Relaxed crystal structures

SrInIO6 (P-31c), relaxed in r2SCAN:
{"group": "P-31c", "cell": {"a": 5.406, "c": 10.477}, "sites": [["Sr", "2b", 0, 0, 0], ["In", "2c", "1/3", "2/3", 0.25], ["I", "2d", "2/3", "1/3", 0.25], ["O", "12i", 0.0393, 0.392, 0.6467]]}

MgSiTeO6 (P-31c), relaxed in r2SCAN:
{"group": "P-31c", "cell": {"a": 4.844, "c": 9.033}, "sites": [["Mg", "2b", 0, 0, 0], ["Si", "2c", "1/3", "2/3", 0.25], ["Te", "2d", "2/3", "1/3", 0.25], ["O", "12i", 0.0192, 0.3703, 0.1379]]}
